Relaxed structures: Mg2ZnBN3

One point defect at a time was put into Mg2ZnBN3: B vacancy; N vacancy (5-fold site). The perfect cell has 42 atoms. Its lattice was held, and the atoms relaxed.

A neutral B vacancy in Mg2ZnBN3 (P63/mmc), 42-atom cell, spin-polarized, relaxed in r2SCAN:
{"group": "P-31m", "cell": {"a": 5.965, "c": 16.481}, "sites": [["B", "1b", 0, 0, 0.5], ["B", "2c", "1/3", "2/3", 0], ["B", "2d", "1/3", "2/3", 0.5], ["Mg", "6k", 0, 0.3178, 0.1128], ["Mg", "6k", 0, 0.3348, 0.3744], ["N", "2e", 0, 0, 0.0436], ["N", "2e", 0, 0, 0.4185], ["N", "4h", "1/3", "2/3", 0.0809], ["N", "4h", "1/3", "2/3", 0.4186], ["N", "6k", 0, 0.3305, 0.2435], ["Zn", "2e", 0, 0, 0.2473], ["Zn", "4h", "1/3", "2/3", 0.2402]]}

A neutral B vacancy in Mg2ZnBN3 (P63/mmc), 42-atom cell, spin-polarized, relaxed in PBEsol:
{"group": "P-31m", "cell": {"a": 5.95, "c": 16.536}, "sites": [["B", "1b", 0, 0, 0.5], ["B", "2c", "1/3", "2/3", 0], ["B", "2d", "1/3", "2/3", 0.5], ["Mg", "6k", 0, 0.3169, 0.1129], ["Mg", "6k", 0, 0.3348, 0.3743], ["N", "2e", 0, 0, 0.0429], ["N", "2e", 0, 0, 0.4184], ["N", "4h", "1/3", "2/3", 0.081], ["N", "4h", "1/3", "2/3", 0.4185], ["N", "6k", 0, 0.3307, 0.2435], ["Zn", "2e", 0, 0, 0.2472], ["Zn", "4h", "1/3", "2/3", 0.2401]]}

A neutral N vacancy (5-fold site) in Mg2ZnBN3 (P63/mmc), 42-atom cell, relaxed in r2SCAN:
{"group": "P-62m", "cell": {"a": 5.965, "c": 16.481}, "sites": [["B", "6i", 0, 0.3332, 0.2492], ["Mg", "2e", 0, 0, 0.3699], ["Mg", "4h", "1/3", "2/3", 0.3729], ["Mg", "6i", 0, 0.6666, 0.1268], ["N", "2d", "1/3", "2/3", 0.5], ["N", "3f", 0, 0.6666, 0], ["N", "6i", 0, 0.3333, 0.1682], ["N", "6i", 0, 0.3336, 0.3304], ["Zn", "3f", 0, 0.3333, 0], ["Zn", "3g", 0, 0.3242, 0.5]]}

A neutral N vacancy (5-fold site) in Mg2ZnBN3 (P63/mmc), 42-atom cell, relaxed in PBEsol:
{"group": "P-62m", "cell": {"a": 5.95, "c": 16.536}, "sites": [["B", "6i", 0, 0.333, 0.2495], ["Mg", "2e", 0, 0, 0.3701], ["Mg", "4h", "1/3", "2/3", 0.373], ["Mg", "6i", 0, 0.6666, 0.1267], ["N", "2d", "1/3", "2/3", 0.5], ["N", "3f", 0, 0.6666, 0], ["N", "6i", 0, 0.3333, 0.1684], ["N", "6i", 0, 0.3337, 0.3308], ["Zn", "3f", 0, 0.3333, 0], ["Zn", "3g", 0, 0.3254, 0.5]]}
